Relaxed surfaces of SiCu5 (C2/m)

Miller indices refer to the conventional cell with roughly a = 4.4 Å, b = 7.6 Å, c = 8.3 Å, beta = 91.0°. A slab's termination, or an adsorbate's site, needn't be the most stable one. Unless it was free, the lattice is the bulk crystal's, which may come from another functional.

A (001) slab (20 Cu and 4 Si atoms), relaxed in r2SCAN:
24
Lattice="4.3917 0 0 -2.1944 3.8042 0 0 0 28.6988" pbc="T T F"
Cu 1.849 0.66 7.067
Cu -0.352 1.931 7.067
Si 1.842 3.189 7.139
Cu 0.381 0.659 9.162
Cu 2.576 1.944 9.185
Cu 0.396 3.203 9.185
Cu 1.843 0.671 11.232
Cu -0.339 1.932 11.232
Cu 1.856 3.213 11.232
Si 0.387 0.67 13.235
Cu 2.575 1.958 13.327
Cu 0.41 3.209 13.327
Cu 1.788 0.595 15.372
Cu -0.378 1.846 15.372
Si 1.81 3.134 15.464
Cu 0.342 0.591 17.466
Cu 2.536 1.872 17.467
Cu 0.355 3.133 17.467
Cu 1.801 0.602 19.514
Cu -0.379 1.861 19.514
Cu 1.817 3.145 19.537
Si 0.355 0.615 21.559
Cu 2.549 1.873 21.632
Cu 0.349 3.144 21.632
